Relaxed surfaces of Hf4N5 (I4/m)

Miller indices refer to the conventional cell with roughly a = 7.1 Å, c = 4.5 Å. A slab's termination, or an adsorbate's site, needn't be the most stable one. Unless it was free, the lattice is the bulk crystal's, which may come from another functional.

A (310) slab (20 Hf and 25 N atoms), relaxed in r2SCAN:
45
Lattice="4.414 0 0 2.207 11.3098 0 0 0 24.3219" pbc="T T F"
N 4.414 0.015 7.385
Hf 4.414 6.558 7.588
N 2.207 6.987 7.612
N 2.207 2.12 7.738
Hf 4.414 2.423 7.684
N 4.414 9.129 7.661
Hf 2.207 0.027 7.793
N 4.414 4.528 7.766
Hf 2.207 9.106 7.755
N 4.414 6.777 9.649
N 4.414 2.406 9.742
N 2.207 8.929 9.844
Hf 2.207 2.346 9.868
Hf 4.414 4.575 9.912
Hf 2.207 6.7 9.935
Hf 4.414 9.037 9.901
N 4.414 11.298 9.876
N 2.207 4.519 10.086
Hf 2.207 0.035 11.949
N 2.207 2.213 12.021
Hf 2.207 8.932 12.05
N 4.414 9.194 12.108
N 4.414 4.378 12.214
N 2.207 6.786 12.161
N 4.414 0.049 12.301
Hf 2.207 4.64 12.272
Hf 4.414 2.227 12.373
N 2.207 9.053 14.236
N 4.414 2.274 14.446
Hf 4.414 4.534 14.421
Hf 2.207 6.872 14.387
Hf 4.414 8.997 14.41
N 2.207 4.642 14.478
Hf 2.207 11.225 14.454
N 4.414 11.166 14.58
N 4.414 6.795 14.673
Hf 4.414 2.235 16.529
N 4.414 0.142 16.584
Hf 2.207 4.466 16.567
N 4.414 9.044 16.555
Hf 4.414 11.149 16.637
N 4.414 4.443 16.661
N 2.207 6.584 16.71
Hf 4.414 7.014 16.734
N 2.207 2.247 16.937

A (001) slab (20 Hf and 25 N atoms), relaxed in r2SCAN:
45
Lattice="7.1529 0 0 0 7.1529 0 0 0 23.828" pbc="T T F"
N 0 0 7.291
Hf 5.025 0.78 7.584
N 2.797 1.24 7.564
Hf 0.78 2.128 7.584
N 5.913 2.797 7.564
N 1.24 4.356 7.564
Hf 6.373 5.025 7.584
N 4.356 5.913 7.564
Hf 2.128 6.373 7.584
N 4.918 0.779 9.662
Hf 2.859 1.514 9.742
N 0.779 2.235 9.662
Hf 5.639 2.859 9.742
Hf 1.514 4.294 9.742
N 6.374 4.918 9.662
Hf 4.294 5.639 9.742
N 2.235 6.374 9.662
N 3.576 3.576 9.763
N 0 0 11.914
Hf 5.092 0.737 11.914
N 2.816 1.297 11.914
Hf 0.737 2.061 11.914
N 5.856 2.816 11.914
N 1.297 4.336 11.914
Hf 6.416 5.092 11.914
N 4.336 5.856 11.914
Hf 2.061 6.416 11.914
Hf 2.859 1.514 14.086
Hf 5.639 2.859 14.086
N 3.576 3.576 14.065
Hf 1.514 4.294 14.086
Hf 4.294 5.639 14.086
N 4.918 0.779 14.166
N 0.779 2.235 14.166
N 6.374 4.918 14.166
N 2.235 6.374 14.166
Hf 5.025 0.78 16.244
Hf 0.78 2.128 16.244
Hf 6.373 5.025 16.244
Hf 2.128 6.373 16.244
N 2.797 1.24 16.264
N 5.913 2.797 16.264
N 1.24 4.356 16.264
N 4.356 5.913 16.264
N 0 0 16.537

A (100) slab (12 Hf and 15 N atoms), relaxed in r2SCAN:
27
Lattice="4.414 0 0 0 7.1529 0 0 0 25.166" pbc="T T F"
N 2.207 4.213 7.578
Hf 0 4.212 7.705
N 0 2.328 8.266
Hf 2.207 2.001 8.369
N 2.207 0.106 9.132
Hf 2.207 5.282 9.547
N 0 4.898 9.658
N 2.207 2.759 10.266
Hf 0 2.85 10.596
Hf 2.207 0.762 11.173
N 0 0.801 11.311
N 2.207 5.846 11.741
Hf 0 5.68 11.769
N 0 3.576 12.583
N 2.207 1.307 13.425
Hf 0 1.473 13.397
N 0 6.352 13.855
Hf 2.207 6.391 13.993
Hf 0 4.303 14.57
N 2.207 4.394 14.9
N 0 2.255 15.508
Hf 2.207 1.871 15.619
N 2.207 7.046 16.034
Hf 2.207 5.152 16.797
N 0 4.825 16.9
Hf 0 2.941 17.461
N 2.207 2.94 17.588

A (101) slab (12 Hf and 15 N atoms), relaxed in r2SCAN:
27
Lattice="5.5184 0 0 0.8826 5.4474 0 0 0 25.4507" pbc="T T F"
N 0.864 3.819 7.657
Hf 4.743 0.206 8.067
N 3.726 2.127 8.354
Hf 2.613 4.005 8.641
N 0.912 0.756 8.951
Hf 5.471 2.818 9.31
N 4.454 4.803 9.583
Hf 2.686 1.288 10.096
N 1.867 3.291 10.41
N 4.564 2.151 11.255
Hf 3.729 4.111 11.705
N 1.941 0.669 12.037
Hf 0.868 2.671 12.33
N 5.518 4.696 12.725
Hf 3.768 1.274 13.121
N 2.695 3.276 13.414
Hf 1.789 5.281 13.745
N 5.59 1.795 14.195
N 2.769 0.655 15.041
Hf 1.949 2.658 15.354
N 1.065 4.59 15.868
Hf 4.683 1.127 16.14
N 3.724 3.189 16.5
Hf 2.906 5.387 16.809
N 0.91 1.818 17.097
Hf 5.412 3.739 17.384
N 3.772 0.126 17.794

A (132) slab (28 Hf and 35 N atoms), relaxed in r2SCAN:
63
Lattice="5.5184 0 0 -1.9878 12.9536 0 0 0 25.7495" pbc="T T F"
N 2.72 8.422 7.805
Hf 0.029 0.514 7.869
Hf 3.502 3.711 8.048
N -0.037 10.059 7.998
N 2.698 11.741 8.177
N 1.888 0.349 8.476
N 4.498 2.086 8.713
Hf 3.43 6.803 8.708
Hf 0.954 8.478 8.825
Hf 3.642 9.983 8.806
Hf 0.851 11.539 9.054
N 1.936 3.373 9.242
N 4.435 4.891 9.463
N 1.767 6.457 9.789
Hf 2.622 1.496 10.023
N -0.839 7.955 9.97
N 1.671 9.769 10.224
Hf 0.048 3.089 10.321
N -1.071 10.971 10.739
Hf 2.674 4.684 10.826
Hf -0.021 6.237 10.976
N 1.525 12.695 11.001
N 0.853 1.275 11.247
N 3.776 2.846 11.57
Hf -0.253 9.251 11.704
Hf 2.595 10.821 11.795
N 0.847 4.481 11.908
Hf -0.278 12.422 12.141
Hf 4.557 1.039 12.439
N 3.667 5.79 12.377
N 0.679 7.472 12.67
N 3.531 9.004 12.875
N 0.864 10.536 13.079
Hf 4.492 4.015 13.31
N 3.395 12.218 13.372
Hf 1.82 5.586 13.609
N 2.684 0.573 13.841
Hf -1.052 7.187 13.954
Hf 1.796 8.757 14.045
N -0.246 2.208 14.18
N 2.678 3.779 14.502
N 0.018 5.313 14.749
Hf 1.564 11.77 14.774
Hf 0.857 0.37 14.924
N 2.614 7.036 15.01
Hf 3.483 1.965 15.429
N -0.128 8.238 15.526
Hf 0.909 3.558 15.726
N 2.382 10.052 15.779
N -0.225 11.55 15.961
N 4.614 0.163 16.286
N 1.595 1.681 16.508
Hf 0.692 6.468 16.695
Hf 3.419 8.025 16.944
Hf 0.588 9.529 16.924
N 4.551 2.968 17.036
Hf 3.631 11.204 17.042
N 1.642 4.705 17.274
N 4.363 6.266 17.572
Hf 0.028 1.343 17.701
N 1.58 7.949 17.751
Hf 3.501 4.54 17.881
N -1.177 9.586 17.944

A (201) slab (32 Hf and 40 N atoms), relaxed in r2SCAN with the first 31 atoms held:
72
Lattice="7.1529 0 0 0 11.3621 0 0 0 27.6832" pbc="T T F"
Hf 5.083 2.177 11.634
N 1.307 7.886 11.668
N 2.269 10.872 11.847
Hf 5.646 5.219 11.881
N 2.797 2.538 12.079
Hf 6.418 8.344 12.233
N 3.576 5.681 12.452
Hf 0.735 3.018 12.671
N 4.356 8.824 12.826
Hf 1.507 6.144 13.023
N 4.884 0.491 13.058
N 5.846 3.476 13.236
Hf 2.07 9.185 13.271
N 6.374 6.504 13.468
Hf 2.842 0.948 13.623
N 0 9.647 13.842
Hf 4.311 6.984 14.06
N 0.779 1.428 14.215
N 1.307 4.457 14.447
Hf 5.083 10.11 14.412
N 2.269 7.442 14.626
Hf 5.646 1.789 14.66
N 2.797 10.47 14.857
Hf 6.418 4.915 15.012
N 3.576 2.252 15.231
Hf 0.735 10.95 15.45
N 4.356 5.395 15.605
Hf 1.507 2.714 15.802
N 4.884 8.423 15.836
N 5.846 0.046 16.015
Hf 2.07 5.755 16.05
N 4.767 7.161 7.678
Hf 2.889 7.535 8.305
N 6.88 4.879 8.367
N 0.779 8.029 8.69
Hf 5.041 5.324 8.762
Hf 5.761 8.283 9.018
N 1.232 11.319 9.114
N 2.763 5.744 9.257
Hf 0.66 6.002 9.622
N 3.562 8.97 9.622
Hf 6.498 0.419 9.679
N 4.38 0.779 10.121
Hf 1.403 9.44 10.104
N 5.835 6.748 10.344
N 4.819 3.942 10.423
Hf 2.222 1.048 10.51
N 6.343 9.851 10.543
Hf 2.916 4.464 10.975
N 0.007 1.705 11.062
Hf 4.29 10.267 11.199
N 0.776 4.809 11.449
N 6.422 3.144 16.283
Hf 2.843 8.996 16.465
N 7.15 6.21 16.631
Hf 4.288 3.493 16.663
N 0.79 9.388 17.122
Hf 4.922 6.852 17.164
N 2.3 3.974 17.35
N 1.343 1.145 17.365
Hf 6.288 1.4 17.538
Hf 5.757 9.71 17.546
N 2.783 7.127 17.56
Hf 0.666 7.481 18.016
N 3.575 10.231 18.112
N 4.372 2.012 18.349
N 5.922 7.901 18.606
Hf 2.412 2.39 18.734
Hf 1.361 10.938 18.692
N 6.376 11.152 19.061
Hf 4.294 0.194 19.432
N 2.376 0.748 20.033
